Relaxed structures: Fm-3m NaF(100) on P63/mmc BN(0001)

5 cells of NaF(100) on 9 of BN(0001), with [001] along [1-100]; the film is strained by −0.9% and −4.7% in the plane and +1.2% along its normal. The learned potential PET-MAD placed the film on the substrate, for up to three pairs of terminations. DFT then relaxed up to 6 Å on each side of the interface, with the rest of the substrate held and the rest of the film rigid, and the same atoms of each slab alone.

The interface (54 B, 40 F, 54 N and 40 Na atoms), relaxed in r2SCAN+rVV10:
188
Lattice="0 4.3341 0 -11.2603 -2.1671 0 0 0 50.4" pbc="T T F"
N -9.993 -1.444 7.299
B -11.244 -0.722 7.3
B -8.741 -0.722 7.3
B -6.239 -0.722 7.3
N -11.244 0.723 7.299
N -8.742 0.723 7.299
N -6.239 0.723 7.299
N -3.737 0.723 7.299
N -1.235 0.723 7.299
B -9.992 1.445 7.3
B -7.49 1.445 7.3
B -4.988 1.445 7.3
B -2.486 1.445 7.3
N -7.49 2.89 7.299
N -4.988 2.89 7.299
N -2.486 2.89 7.299
B -3.737 3.612 7.3
B -1.234 3.612 7.3
B -10.019 -1.454 10.622
N -8.768 -0.732 10.622
N -6.266 -0.732 10.622
B -8.768 0.713 10.622
B -6.265 0.713 10.622
B -3.763 0.713 10.622
B -1.261 0.713 10.622
N -10.019 1.436 10.622
N -7.517 1.436 10.622
N -5.014 1.436 10.622
N -2.512 1.436 10.622
N -0.01 1.436 10.622
B -7.516 2.88 10.622
B -5.014 2.88 10.622
B -2.512 2.88 10.622
B -0.01 2.88 10.622
N -3.763 3.603 10.622
N -1.261 3.603 10.622
N -10.009 -1.445 13.991
N -7.507 -1.445 13.991
B -8.758 -0.722 13.991
B -6.256 -0.722 13.991
B -3.753 -0.722 13.991
N -8.758 0.722 13.991
N -6.256 0.722 13.991
N -3.753 0.722 13.991
N -1.251 0.722 13.991
B -10.009 1.445 13.991
B -7.507 1.445 13.991
B -5.005 1.445 13.991
B -2.502 1.445 13.991
B 0 1.445 13.991
N -5.005 2.889 13.991
N -2.502 2.889 13.991
N 0 2.889 13.991
B -1.251 3.612 13.991
B -10.009 -1.445 17.227
B -7.507 -1.445 17.227
N -8.758 -0.722 17.227
N -6.256 -0.722 17.227
N -3.753 -0.722 17.227
B -8.758 0.722 17.227
B -6.256 0.722 17.227
B -3.753 0.722 17.227
B -1.251 0.722 17.227
N -10.009 1.445 17.227
N -7.507 1.445 17.227
N -5.005 1.445 17.227
N -2.502 1.445 17.227
N 0 1.445 17.227
B -5.005 2.889 17.227
B -2.502 2.889 17.227
B 0 2.889 17.227
N -1.251 3.612 17.227
N -10.002 -1.434 20.555
N -7.5 -1.434 20.554
B -11.253 -0.712 20.555
B -8.751 -0.712 20.555
B -6.249 -0.712 20.555
B -3.746 -0.712 20.555
N -11.253 0.733 20.554
N -8.751 0.733 20.555
N -6.249 0.733 20.554
N -3.746 0.733 20.556
N -1.244 0.733 20.554
B -10.002 1.455 20.555
B -7.5 1.455 20.555
B -4.997 1.455 20.555
B -2.495 1.455 20.555
N -4.997 2.9 20.555
N -2.495 2.9 20.555
B -1.244 3.622 20.556
B -7.494 -1.418 23.85
N -11.252 -0.694 23.849
N -6.246 -0.693 23.819
B -6.247 0.749 23.835
B -1.24 0.749 23.833
N -7.496 1.473 23.84
N -1.241 3.641 23.816
B -10.002 -1.416 23.913
N -8.746 -0.696 23.918
N -3.743 -0.696 23.936
B -11.253 0.75 23.856
B -8.745 0.751 23.908
B -3.743 0.751 23.923
N -10.001 1.471 23.925
N -4.997 1.472 23.891
N -2.491 1.472 23.882
B -4.998 2.918 23.887
B -2.489 2.917 23.88
F -10.439 -1.132 26.897
Na -8.192 -1.13 26.92
F -5.935 -1.134 26.904
Na -10.438 1.037 26.919
F -8.191 1.035 26.899
Na -5.935 1.036 26.926
F -3.685 1.036 26.895
Na -1.434 1.036 26.927
Na -3.685 3.204 26.917
F -1.434 3.2 26.905
Na -10.44 -1.13 29.225
F -8.188 -1.13 29.22
Na -5.936 -1.13 29.227
F -10.441 1.037 29.22
Na -8.189 1.037 29.226
F -5.936 1.037 29.221
Na -3.684 1.037 29.225
F -1.432 1.037 29.222
F -3.684 3.204 29.219
Na -1.432 3.204 29.228
F -10.44 -1.129 31.534
Na -8.188 -1.129 31.542
F -5.936 -1.129 31.535
Na -10.44 1.038 31.542
F -8.188 1.038 31.534
Na -5.936 1.038 31.542
F -3.684 1.038 31.534
Na -1.432 1.038 31.543
Na -3.684 3.205 31.541
F -1.432 3.205 31.535
Na -10.44 -1.129 33.852
F -8.188 -1.129 33.852
Na -5.936 -1.129 33.852
F -10.44 1.038 33.852
Na -8.188 1.038 33.852
F -5.936 1.038 33.852
Na -3.684 1.038 33.852
F -1.432 1.038 33.852
F -3.684 3.205 33.852
Na -1.432 3.205 33.852
F -10.44 -1.129 36.152
Na -8.188 -1.129 36.152
F -5.936 -1.129 36.152
Na -10.44 1.038 36.152
F -8.188 1.038 36.152
Na -5.936 1.038 36.152
F -3.684 1.038 36.152
Na -1.432 1.038 36.152
Na -3.684 3.205 36.152
F -1.432 3.205 36.152
Na -10.44 -1.129 38.451
F -8.188 -1.129 38.451
Na -5.936 -1.129 38.451
F -10.44 1.038 38.451
Na -8.188 1.038 38.451
F -5.936 1.038 38.451
Na -3.684 1.038 38.451
F -1.432 1.038 38.451
F -3.684 3.205 38.451
Na -1.432 3.205 38.451
F -10.433 -1.125 40.76
Na -8.182 -1.126 40.768
F -5.929 -1.125 40.76
Na -10.434 1.041 40.768
F -8.181 1.042 40.76
Na -5.93 1.041 40.768
F -3.677 1.042 40.76
Na -1.425 1.041 40.768
Na -3.678 3.208 40.768
F -1.425 3.209 40.76
Na -10.44 -1.131 43.062
F -8.188 -1.13 43.104
Na -5.936 -1.131 43.062
F -10.44 1.037 43.104
Na -8.188 1.036 43.062
F -5.935 1.037 43.104
Na -3.684 1.036 43.062
F -1.431 1.037 43.104
F -3.683 3.204 43.104
Na -1.432 3.203 43.062

The strained slab of Fm-3m NaF(100) alone (40 F and 40 Na atoms), relaxed in r2SCAN+rVV10:
80
Lattice="0 4.3341 0 -11.2603 -2.1671 0 0 0 30.24" pbc="T T F"
F -10.437 -1.126 7.027
Na -8.185 -1.127 7.045
F -5.932 -1.127 7.028
Na -10.436 1.041 7.044
F -8.184 1.04 7.029
Na -5.932 1.04 7.043
F -3.68 1.041 7.027
Na -1.429 1.041 7.043
Na -3.681 3.208 7.044
F -1.428 3.208 7.028
Na -10.438 -1.126 9.347
Na -5.933 -1.128 9.348
Na -8.184 1.039 9.349
Na -3.68 1.041 9.346
Na -1.428 3.208 9.349
F -8.185 -1.128 9.353
F -10.436 1.041 9.352
F -5.933 1.039 9.352
F -1.429 1.041 9.352
F -3.68 3.208 9.351
F -10.438 -1.125 11.665
Na -8.186 -1.127 11.665
F -5.934 -1.127 11.665
Na -10.438 1.042 11.665
F -8.185 1.04 11.666
Na -5.934 1.04 11.667
F -3.682 1.042 11.665
Na -1.431 1.042 11.666
Na -3.682 3.208 11.664
F -1.429 3.209 11.665
Na -10.436 -1.126 13.977
F -8.184 -1.126 13.977
Na -5.932 -1.126 13.977
F -10.436 1.041 13.977
Na -8.184 1.041 13.977
F -5.932 1.041 13.977
Na -3.68 1.041 13.977
F -1.428 1.041 13.977
F -3.68 3.208 13.977
Na -1.428 3.208 13.977
F -10.436 -1.126 16.277
Na -8.184 -1.126 16.277
F -5.932 -1.126 16.277
Na -10.436 1.041 16.277
F -8.184 1.041 16.277
Na -5.932 1.041 16.277
F -3.68 1.041 16.277
Na -1.428 1.041 16.277
Na -3.68 3.208 16.277
F -1.428 3.208 16.277
Na -10.436 -1.126 18.577
F -8.184 -1.126 18.577
Na -5.932 -1.126 18.577
F -10.436 1.041 18.577
Na -8.184 1.041 18.577
F -5.932 1.041 18.577
Na -3.68 1.041 18.577
F -1.428 1.041 18.577
F -3.68 3.208 18.577
Na -1.428 3.208 18.577
F -10.43 -1.121 20.885
Na -8.178 -1.123 20.893
F -5.926 -1.121 20.885
Na -10.43 1.044 20.893
F -8.178 1.046 20.885
Na -5.926 1.044 20.893
F -3.674 1.046 20.885
Na -1.422 1.044 20.893
Na -3.674 3.211 20.893
F -1.422 3.213 20.885
Na -10.436 -1.128 23.187
F -8.184 -1.127 23.229
Na -5.932 -1.128 23.187
F -10.436 1.04 23.229
Na -8.184 1.04 23.187
F -5.932 1.04 23.229
Na -3.68 1.04 23.187
F -1.428 1.04 23.229
F -3.68 3.208 23.229
Na -1.428 3.207 23.187
